Relaxed surfaces of Cu5Au11Pt2Pd2 (C2/m)

Miller indices refer to the conventional cell with roughly a = 9.7 Å, b = 5.6 Å, c = 11.9 Å, beta = 105.5°. A slab's termination, or an adsorbate's site, needn't be the most stable one. Unless it was free, the lattice is the bulk crystal's, which may come from another functional.

A (001) slab (11 Au, 5 Cu, 2 Pd and 2 Pt atoms), relaxed in RPBE:
20
Lattice="5.7048 0 0 -2.8591 4.9367 0 0 0 23.7881" pbc="T T F"
Au 4.287 0.817 7.124
Au 1.469 0.815 7.239
Au 2.877 3.257 7.239
Cu -0.022 3.301 7.369
Au -0.042 1.66 9.568
Pd -1.458 4.129 9.624
Au 1.389 4.141 9.568
Cu 2.855 1.643 9.651
Cu 0 0 11.894
Pt 2.852 0 11.894
Pt -1.43 2.468 11.894
Au 1.423 2.468 11.894
Cu -0.01 3.294 14.137
Au 1.457 0.795 14.22
Pd 4.304 0.808 14.164
Au 2.888 3.277 14.22
Cu 2.868 1.635 16.419
Au -0.031 1.679 16.549
Au 1.377 4.122 16.549
Au -1.442 4.12 16.664

A (001) slab with H added as an adsorbate (33 Au, 15 Cu, 1 H, 6 Pd and 6 Pt atoms), relaxed in RPBE with the first 36 atoms held:
61
Lattice="-0.0133 9.8734 0 -8.5506 -4.9367 0 0 0 23.7881" pbc="T T F"
Au -7.122 0.817 5.874
Au -1.418 0.817 5.874
Au -4.277 5.754 5.874
Au -5.674 -1.679 5.989
Au -4.236 0.815 5.989
Au -8.533 3.257 5.989
Au -2.828 3.257 5.989
Au -7.095 5.752 5.989
Au -1.39 5.752 5.989
Cu -2.868 -1.635 6.119
Cu -5.727 3.301 6.119
Cu -0.022 3.301 6.119
Au -7.162 -0.795 8.318
Au -1.457 -0.795 8.318
Au -5.747 1.66 8.318
Au -0.042 1.66 8.318
Au -4.316 4.141 8.318
Au -2.901 6.596 8.318
Pd -4.304 -0.808 8.374
Cu -8.554 1.643 8.401
Cu -2.849 1.643 8.401
Pd -7.163 4.129 8.374
Pd -1.458 4.129 8.374
Cu -5.708 6.579 8.401
Au -7.128 -2.468 10.644
Pt -4.275 -2.468 10.644
Cu -5.705 0 10.644
Pt -2.852 0 10.644
Cu 0 0 10.644
Pt -7.134 2.468 10.644
Au -4.282 2.468 10.644
Pt -1.43 2.468 10.644
Pt -5.711 4.937 10.644
Cu -2.859 4.937 10.644
Pt -0.007 4.937 10.644
Au -1.436 7.405 10.644
Cu -2.863 -1.649 12.886
Pd -7.107 0.799 12.909
Pd -1.399 0.796 12.904
Cu -5.707 3.28 12.862
Cu -0.011 3.286 12.885
Pd -4.254 5.731 12.895
Au -5.667 -1.682 12.986
Au -4.255 0.781 12.959
Au -8.506 3.273 12.991
Au -2.83 3.268 12.988
Au -7.108 5.721 12.965
Au -1.405 5.725 12.958
Cu -8.545 1.633 15.165
Cu -2.857 1.632 15.161
Cu -5.701 6.56 15.201
Au -7.18 -0.821 15.3
Au -1.486 -0.805 15.298
Au -5.744 1.662 15.274
Au -0.065 1.692 15.273
Au -4.296 4.098 15.32
Au -2.874 6.624 15.274
Au -4.288 -0.822 15.407
Au -1.432 4.138 15.408
Au -7.212 4.097 15.468
H -5.75 4.977 16.164

A (001) slab with H added as an adsorbate (33 Au, 15 Cu, 1 H, 6 Pd and 6 Pt atoms), relaxed in RPBE with the first 36 atoms held:
61
Lattice="-0.0133 9.8734 0 -8.5506 -4.9367 0 0 0 23.7881" pbc="T T F"
Au -7.122 0.817 5.874
Au -1.418 0.817 5.874
Au -4.277 5.754 5.874
Au -5.674 -1.679 5.989
Au -4.236 0.815 5.989
Au -8.533 3.257 5.989
Au -2.828 3.257 5.989
Au -7.095 5.752 5.989
Au -1.39 5.752 5.989
Cu -2.868 -1.635 6.119
Cu -5.727 3.301 6.119
Cu -0.022 3.301 6.119
Au -7.162 -0.795 8.318
Au -1.457 -0.795 8.318
Au -5.747 1.66 8.318
Au -0.042 1.66 8.318
Au -4.316 4.141 8.318
Au -2.901 6.596 8.318
Pd -4.304 -0.808 8.374
Cu -8.554 1.643 8.401
Cu -2.849 1.643 8.401
Pd -7.163 4.129 8.374
Pd -1.458 4.129 8.374
Cu -5.708 6.579 8.401
Au -7.128 -2.468 10.644
Pt -4.275 -2.468 10.644
Cu -5.705 0 10.644
Pt -2.852 0 10.644
Cu 0 0 10.644
Pt -7.134 2.468 10.644
Au -4.282 2.468 10.644
Pt -1.43 2.468 10.644
Pt -5.711 4.937 10.644
Cu -2.859 4.937 10.644
Pt -0.007 4.937 10.644
Au -1.436 7.405 10.644
Cu -2.856 -1.648 12.89
Pd -7.102 0.817 12.907
Pd -1.389 0.801 12.884
Cu -5.72 3.297 12.888
Cu -0.005 3.298 12.89
Pd -4.266 5.736 12.907
Au -5.661 -1.653 12.955
Au -4.237 0.795 12.976
Au -8.536 3.28 12.977
Au -2.812 3.268 12.976
Au -7.116 5.743 12.977
Au -1.407 5.727 12.955
Cu -2.855 1.646 15.185
Cu -8.551 1.653 15.154
Cu -5.716 6.571 15.154
Au -7.179 -0.802 15.283
Au -1.477 -0.842 15.337
Au -5.736 1.671 15.294
Au -0.012 1.7 15.337
Au -4.321 4.126 15.294
Au -2.904 6.615 15.283
Au -4.319 -0.848 15.402
Au -7.125 4.107 15.395
Au -1.431 4.162 15.402
H -1.547 0.892 16.095

A (001) slab with H added as an adsorbate (33 Au, 15 Cu, 1 H, 6 Pd and 6 Pt atoms), relaxed in RPBE with the first 36 atoms held:
61
Lattice="-0.0133 9.8734 0 -8.5506 -4.9367 0 0 0 23.7881" pbc="T T F"
Au -7.122 0.817 5.874
Au -1.418 0.817 5.874
Au -4.277 5.754 5.874
Au -5.674 -1.679 5.989
Au -4.236 0.815 5.989
Au -8.533 3.257 5.989
Au -2.828 3.257 5.989
Au -7.095 5.752 5.989
Au -1.39 5.752 5.989
Cu -2.868 -1.635 6.119
Cu -5.727 3.301 6.119
Cu -0.022 3.301 6.119
Au -7.162 -0.795 8.318
Au -1.457 -0.795 8.318
Au -5.747 1.66 8.318
Au -0.042 1.66 8.318
Au -4.316 4.141 8.318
Au -2.901 6.596 8.318
Pd -4.304 -0.808 8.374
Cu -8.554 1.643 8.401
Cu -2.849 1.643 8.401
Pd -7.163 4.129 8.374
Pd -1.458 4.129 8.374
Cu -5.708 6.579 8.401
Au -7.128 -2.468 10.644
Pt -4.275 -2.468 10.644
Cu -5.705 0 10.644
Pt -2.852 0 10.644
Cu 0 0 10.644
Pt -7.134 2.468 10.644
Au -4.282 2.468 10.644
Pt -1.43 2.468 10.644
Pt -5.711 4.937 10.644
Cu -2.859 4.937 10.644
Pt -0.007 4.937 10.644
Au -1.436 7.405 10.644
Cu -2.862 -1.646 12.89
Pd -7.11 0.803 12.903
Pd -1.402 0.814 12.923
Cu -5.72 3.296 12.892
Cu -0.017 3.288 12.9
Au -7.129 5.731 12.946
Pd -4.275 5.739 12.918
Au -5.676 -1.675 12.982
Au -4.253 0.785 12.961
Au -8.511 3.284 12.985
Au -2.822 3.281 12.955
Au -1.41 5.743 12.964
Cu -2.822 1.625 15.147
Cu -8.538 1.654 15.16
Cu -5.708 6.539 15.212
Au -7.185 -0.789 15.293
Au -1.488 -0.834 15.287
Au -5.737 1.671 15.281
Au -4.297 4.081 15.289
Au -2.901 6.598 15.298
Au -4.295 -0.824 15.398
Au -0.037 1.676 15.351
Au -1.433 4.117 15.385
Au -7.136 4.084 15.491
H -7.025 -4.051 16.175

A (001) slab with H added as an adsorbate (33 Au, 15 Cu, 1 H, 6 Pd and 6 Pt atoms), relaxed in RPBE with the first 36 atoms held:
61
Lattice="-0.0133 9.8734 0 -8.5506 -4.9367 0 0 0 23.7881" pbc="T T F"
Au -7.122 0.817 5.874
Au -1.418 0.817 5.874
Au -4.277 5.754 5.874
Au -5.674 -1.679 5.989
Au -4.236 0.815 5.989
Au -8.533 3.257 5.989
Au -2.828 3.257 5.989
Au -7.095 5.752 5.989
Au -1.39 5.752 5.989
Cu -2.868 -1.635 6.119
Cu -5.727 3.301 6.119
Cu -0.022 3.301 6.119
Au -7.162 -0.795 8.318
Au -1.457 -0.795 8.318
Au -5.747 1.66 8.318
Au -0.042 1.66 8.318
Au -4.316 4.141 8.318
Au -2.901 6.596 8.318
Pd -4.304 -0.808 8.374
Cu -8.554 1.643 8.401
Cu -2.849 1.643 8.401
Pd -7.163 4.129 8.374
Pd -1.458 4.129 8.374
Cu -5.708 6.579 8.401
Au -7.128 -2.468 10.644
Pt -4.275 -2.468 10.644
Cu -5.705 0 10.644
Pt -2.852 0 10.644
Cu 0 0 10.644
Pt -7.134 2.468 10.644
Au -4.282 2.468 10.644
Pt -1.43 2.468 10.644
Pt -5.711 4.937 10.644
Cu -2.859 4.937 10.644
Pt -0.007 4.937 10.644
Au -1.436 7.405 10.644
Cu -2.857 -1.641 12.888
Pd -7.113 0.808 12.904
Pd -1.406 0.812 12.904
Cu -5.717 3.293 12.887
Cu -0.007 3.292 12.87
Pd -4.251 5.739 12.896
Au -5.659 -1.658 12.965
Au -4.255 0.81 12.96
Au -8.539 3.274 12.96
Au -2.788 3.284 13.009
Au -7.107 5.726 12.964
Au -1.395 5.704 13.007
Cu -5.705 -3.29 15.157
Cu -2.863 1.615 15.161
Cu -8.539 1.664 15.161
Au -7.18 -0.811 15.259
Au -1.488 -0.811 15.295
Au -5.75 1.691 15.295
Au -0.039 1.679 15.258
Au -4.377 4.146 15.276
Au -2.936 6.643 15.277
Au -4.303 -0.79 15.415
Au -7.179 4.117 15.415
Au -1.482 4.14 15.513
H -1.151 3.968 17.073

A (001) slab with O added as an adsorbate (33 Au, 15 Cu, 1 O, 6 Pd and 6 Pt atoms), relaxed in RPBE with the first 36 atoms held:
61
Lattice="-0.0133 9.8734 0 -8.5506 -4.9367 0 0 0 23.7881" pbc="T T F"
Au -7.122 0.817 5.874
Au -1.418 0.817 5.874
Au -4.277 5.754 5.874
Au -5.674 -1.679 5.989
Au -4.236 0.815 5.989
Au -8.533 3.257 5.989
Au -2.828 3.257 5.989
Au -7.095 5.752 5.989
Au -1.39 5.752 5.989
Cu -2.868 -1.635 6.119
Cu -5.727 3.301 6.119
Cu -0.022 3.301 6.119
Au -7.162 -0.795 8.318
Au -1.457 -0.795 8.318
Au -5.747 1.66 8.318
Au -0.042 1.66 8.318
Au -4.316 4.141 8.318
Au -2.901 6.596 8.318
Pd -4.304 -0.808 8.374
Cu -8.554 1.643 8.401
Cu -2.849 1.643 8.401
Pd -7.163 4.129 8.374
Pd -1.458 4.129 8.374
Cu -5.708 6.579 8.401
Au -7.128 -2.468 10.644
Pt -4.275 -2.468 10.644
Cu -5.705 0 10.644
Pt -2.852 0 10.644
Cu 0 0 10.644
Pt -7.134 2.468 10.644
Au -4.282 2.468 10.644
Pt -1.43 2.468 10.644
Pt -5.711 4.937 10.644
Cu -2.859 4.937 10.644
Pt -0.007 4.937 10.644
Au -1.436 7.405 10.644
Cu -8.554 -1.648 12.881
Cu -2.868 -1.639 12.879
Pd -7.111 0.804 12.898
Au -4.254 0.79 12.945
Pd -1.394 0.802 12.884
Cu -5.703 3.306 12.882
Pd -4.256 5.738 12.905
Au -1.406 5.731 12.939
Au -5.668 -1.677 12.994
Au -8.497 3.284 12.995
Au -2.828 3.274 12.991
Au -7.098 5.733 12.998
Au -5.752 1.689 15.24
Cu -2.857 1.661 15.155
Au -0.104 1.733 15.244
Cu -0.018 6.596 15.166
Au -2.849 6.667 15.235
Cu -5.704 -3.135 15.287
Au -7.176 -0.772 15.307
Au -1.522 -0.752 15.287
Au -4.214 4.065 15.325
Au -4.289 -0.762 15.404
Au -1.394 4.196 15.401
Au -7.293 4.055 15.478
O -5.719 5.219 16.418

A (001) slab with O added as an adsorbate (33 Au, 15 Cu, 1 O, 6 Pd and 6 Pt atoms), relaxed in RPBE with the first 36 atoms held:
61
Lattice="-0.0133 9.8734 0 -8.5506 -4.9367 0 0 0 23.7881" pbc="T T F"
Au -7.122 0.817 5.874
Au -1.418 0.817 5.874
Au -4.277 5.754 5.874
Au -5.674 -1.679 5.989
Au -4.236 0.815 5.989
Au -8.533 3.257 5.989
Au -2.828 3.257 5.989
Au -7.095 5.752 5.989
Au -1.39 5.752 5.989
Cu -2.868 -1.635 6.119
Cu -5.727 3.301 6.119
Cu -0.022 3.301 6.119
Au -7.162 -0.795 8.318
Au -1.457 -0.795 8.318
Au -5.747 1.66 8.318
Au -0.042 1.66 8.318
Au -4.316 4.141 8.318
Au -2.901 6.596 8.318
Pd -4.304 -0.808 8.374
Cu -8.554 1.643 8.401
Cu -2.849 1.643 8.401
Pd -7.163 4.129 8.374
Pd -1.458 4.129 8.374
Cu -5.708 6.579 8.401
Au -7.128 -2.468 10.644
Pt -4.275 -2.468 10.644
Cu -5.705 0 10.644
Pt -2.852 0 10.644
Cu 0 0 10.644
Pt -7.134 2.468 10.644
Au -4.282 2.468 10.644
Pt -1.43 2.468 10.644
Pt -5.711 4.937 10.644
Cu -2.859 4.937 10.644
Pt -0.007 4.937 10.644
Au -1.436 7.405 10.644
Cu -2.867 -1.645 12.886
Pd -7.108 0.804 12.893
Au -4.256 0.783 12.945
Pd -1.401 0.831 12.924
Cu -5.726 3.308 12.892
Au -2.829 3.288 12.936
Cu -0.022 3.279 12.908
Pd -4.27 5.748 12.913
Au -5.686 -1.68 12.984
Au -8.5 3.294 12.986
Au -7.122 5.739 13.007
Au -1.402 5.744 12.951
Cu -2.853 1.644 15.137
Cu -8.541 1.639 15.158
Au -4.323 4.058 15.248
Au -7.228 -0.789 15.258
Au -1.51 -0.833 15.276
Au -5.728 1.631 15.273
Cu -5.594 6.573 15.29
Au -2.88 6.601 15.279
Au -4.298 -0.825 15.371
Au -0.173 1.681 15.427
Au -1.472 4.143 15.371
Au -7.208 3.961 15.553
O -6.892 -3.948 16.471
